Relaxed surfaces of ZnIr4 (I4/m)

Miller indices refer to the conventional cell with roughly a = 6.0 Å, c = 3.8 Å. A slab's termination, or an adsorbate's site, needn't be the most stable one. Unless it was free, the lattice is the bulk crystal's, which may come from another functional.

A (121) slab (16 Ir and 4 Zn atoms), relaxed in RPBE:
20
Lattice="4.7444 0 0 -2.3453 6.8635 0 0 0 21.088" pbc="T T F"
Zn 3.96 1.388 6.913
Ir 1.614 5.457 7.24
Ir 1.536 0.004 7.271
Ir 1.613 2.738 7.289
Ir -0.752 4.146 7.257
Ir 3.167 0.037 9.388
Ir 0.788 1.336 9.445
Ir 3.168 2.735 9.445
Ir -1.551 5.473 9.404
Zn 0.804 4.124 9.452
Ir 2.376 1.37 11.643
Ir 0.012 2.77 11.643
Zn 2.395 6.845 11.636
Ir 2.377 4.069 11.7
Ir 0.006 5.496 11.684
Ir 3.931 1.368 13.799
Ir -0.736 4.102 13.817
Ir 1.585 5.512 13.848
Ir -0.793 6.824 13.831
Zn 1.585 2.718 14.175

A (121) slab with H added as an adsorbate (1 H, 32 Ir and 8 Zn atoms), relaxed in RPBE with the first 20 atoms held:
41
Lattice="2.3991 6.8635 0 -9.4889 0 0 0 0 21.088" pbc="T T F"
Zn -5.529 1.388 5.663
Zn -0.785 1.388 5.663
Ir -7.953 0.004 6.021
Ir -3.209 0.004 6.021
Ir -7.876 2.738 6.039
Ir -3.132 2.738 6.039
Ir -5.497 4.146 6.007
Ir -0.752 4.146 6.007
Ir -3.131 5.457 5.99
Ir 1.614 5.457 5.99
Ir -6.322 0.037 8.138
Ir -1.578 0.037 8.138
Ir -8.701 1.336 8.195
Ir -3.957 1.336 8.195
Ir -6.321 2.735 8.195
Ir -1.576 2.735 8.195
Zn -3.94 4.124 8.202
Zn 0.804 4.124 8.202
Ir -6.296 5.473 8.154
Ir -1.551 5.473 8.154
Ir -7.109 1.37 10.397
Ir -2.375 1.364 10.393
Ir -4.726 2.762 10.396
Ir 0.012 2.764 10.406
Ir -2.362 4.075 10.446
Ir -4.732 5.489 10.427
Ir 0.004 5.506 10.399
Zn -7.094 6.839 10.379
Zn -2.329 6.848 10.408
Ir -7.118 4.065 10.458
Ir -5.603 1.366 12.546
Ir -0.779 1.37 12.539
Ir -5.493 4.11 12.561
Ir -0.75 4.112 12.569
Ir -3.165 5.497 12.584
Ir 1.58 5.513 12.593
Ir -5.543 6.82 12.575
Ir -0.78 6.817 12.691
Zn -7.912 2.729 12.936
Zn -3.161 2.7 12.887
H -3.395 0.132 14.267

A (121) slab with H added as an adsorbate (1 H, 32 Ir and 8 Zn atoms), relaxed in RPBE with the first 20 atoms held:
41
Lattice="2.3991 6.8635 0 -9.4889 0 0 0 0 21.088" pbc="T T F"
Zn -5.529 1.388 5.663
Zn -0.785 1.388 5.663
Ir -7.953 0.004 6.021
Ir -3.209 0.004 6.021
Ir -7.876 2.738 6.039
Ir -3.132 2.738 6.039
Ir -5.497 4.146 6.007
Ir -0.752 4.146 6.007
Ir -3.131 5.457 5.99
Ir 1.614 5.457 5.99
Ir -6.322 0.037 8.138
Ir -1.578 0.037 8.138
Ir -8.701 1.336 8.195
Ir -3.957 1.336 8.195
Ir -6.321 2.735 8.195
Ir -1.576 2.735 8.195
Zn -3.94 4.124 8.202
Zn 0.804 4.124 8.202
Ir -6.296 5.473 8.154
Ir -1.551 5.473 8.154
Ir -7.117 1.369 10.387
Ir -2.362 1.371 10.394
Ir -4.732 2.772 10.392
Ir 0.014 2.766 10.394
Ir -7.113 4.071 10.448
Ir -4.74 5.495 10.417
Ir 0.015 5.5 10.42
Zn -7.08 6.837 10.432
Zn -2.348 6.843 10.379
Ir -2.366 4.065 10.451
Ir -5.553 1.364 12.539
Ir -0.84 1.391 12.557
Ir -5.461 4.083 12.566
Ir -0.734 4.115 12.56
Ir -3.149 5.506 12.591
Ir 1.548 5.477 12.643
Ir -5.476 6.841 12.646
Ir -0.802 6.833 12.574
Zn -7.901 2.713 12.935
Zn -3.156 2.719 12.939
H -6.791 6.451 13.724

A (121) slab with H added as an adsorbate (1 H, 32 Ir and 8 Zn atoms), relaxed in RPBE with the first 20 atoms held:
41
Lattice="2.3991 6.8635 0 -9.4889 0 0 0 0 21.088" pbc="T T F"
Zn -5.529 1.388 5.663
Zn -0.785 1.388 5.663
Ir -7.953 0.004 6.021
Ir -3.209 0.004 6.021
Ir -7.876 2.738 6.039
Ir -3.132 2.738 6.039
Ir -5.497 4.146 6.007
Ir -0.752 4.146 6.007
Ir -3.131 5.457 5.99
Ir 1.614 5.457 5.99
Ir -6.322 0.037 8.138
Ir -1.578 0.037 8.138
Ir -8.701 1.336 8.195
Ir -3.957 1.336 8.195
Ir -6.321 2.735 8.195
Ir -1.576 2.735 8.195
Zn -3.94 4.124 8.202
Zn 0.804 4.124 8.202
Ir -6.296 5.473 8.154
Ir -1.551 5.473 8.154
Ir -7.111 1.373 10.391
Ir -2.362 1.367 10.403
Ir -4.73 2.771 10.394
Ir 0.012 2.766 10.387
Ir -7.114 4.067 10.445
Ir -2.363 4.069 10.447
Ir -4.738 5.499 10.426
Ir 0.008 5.502 10.43
Zn -2.347 6.847 10.381
Zn 2.392 6.847 10.399
Ir -5.552 1.372 12.545
Ir -0.775 1.405 12.576
Ir -5.483 4.112 12.567
Ir -0.74 4.092 12.566
Ir -3.155 5.513 12.584
Ir 1.609 5.479 12.606
Ir -5.52 6.831 12.581
Ir -0.833 6.833 12.624
Zn -7.887 2.722 12.938
Zn -3.166 2.734 12.907
H -1.681 0.079 13.599

A (121) slab with O added as an adsorbate (32 Ir, 1 O and 8 Zn atoms), relaxed in RPBE with the first 20 atoms held:
41
Lattice="2.3991 6.8635 0 -9.4889 0 0 0 0 21.088" pbc="T T F"
Zn -5.529 1.388 5.663
Zn -0.785 1.388 5.663
Ir -7.953 0.004 6.021
Ir -3.209 0.004 6.021
Ir -7.876 2.738 6.039
Ir -3.132 2.738 6.039
Ir -5.497 4.146 6.007
Ir -0.752 4.146 6.007
Ir -3.131 5.457 5.99
Ir 1.614 5.457 5.99
Ir -6.322 0.037 8.138
Ir -1.578 0.037 8.138
Ir -8.701 1.336 8.195
Ir -3.957 1.336 8.195
Ir -6.321 2.735 8.195
Ir -1.576 2.735 8.195
Zn -3.94 4.124 8.202
Zn 0.804 4.124 8.202
Ir -6.296 5.473 8.154
Ir -1.551 5.473 8.154
Ir -7.118 1.359 10.385
Ir -2.349 1.368 10.417
Ir -4.734 2.756 10.388
Ir -0.001 2.756 10.379
Ir -2.37 4.062 10.436
Ir -4.754 5.493 10.438
Ir 0.024 5.511 10.415
Zn -7.085 6.842 10.422
Zn -2.355 6.835 10.37
Ir -7.116 4.068 10.455
Ir -5.564 1.341 12.542
Ir -0.749 1.418 12.602
Ir -5.435 4.06 12.564
Ir -0.727 4.108 12.557
Ir -3.139 5.49 12.595
Ir -0.836 6.82 12.567
Ir 1.533 5.475 12.655
Ir -5.467 6.822 12.677
Zn -3.14 2.694 12.927
Zn -7.853 2.767 12.901
O -7.09 6.829 13.901

A (121) slab with O added as an adsorbate (32 Ir, 1 O and 8 Zn atoms), relaxed in RPBE with the first 20 atoms held:
41
Lattice="2.3991 6.8635 0 -9.4889 0 0 0 0 21.088" pbc="T T F"
Zn -5.529 1.388 5.663
Zn -0.785 1.388 5.663
Ir -7.953 0.004 6.021
Ir -3.209 0.004 6.021
Ir -7.876 2.738 6.039
Ir -3.132 2.738 6.039
Ir -5.497 4.146 6.007
Ir -0.752 4.146 6.007
Ir -3.131 5.457 5.99
Ir 1.614 5.457 5.99
Ir -6.322 0.037 8.138
Ir -1.578 0.037 8.138
Ir -8.701 1.336 8.195
Ir -3.957 1.336 8.195
Ir -6.321 2.735 8.195
Ir -1.576 2.735 8.195
Zn -3.94 4.124 8.202
Zn 0.804 4.124 8.202
Ir -6.296 5.473 8.154
Ir -1.551 5.473 8.154
Ir -7.092 1.389 10.397
Ir -2.364 1.379 10.404
Ir -4.726 2.766 10.422
Ir 0.028 2.782 10.385
Ir -7.103 4.067 10.44
Ir -4.73 5.501 10.423
Ir 0.017 5.522 10.413
Zn -7.075 6.855 10.371
Zn -2.329 6.863 10.416
Ir -2.347 4.083 10.45
Ir -0.744 1.392 12.526
Ir -5.615 1.349 12.603
Ir -0.686 4.142 12.563
Ir -5.504 4.158 12.554
Ir -3.16 5.473 12.583
Ir 1.6 5.55 12.577
Ir -5.505 6.831 12.585
Ir -0.721 6.814 12.65
Zn -7.876 2.756 12.922
Zn -3.025 2.906 13.078
O -3.987 1.293 13.858
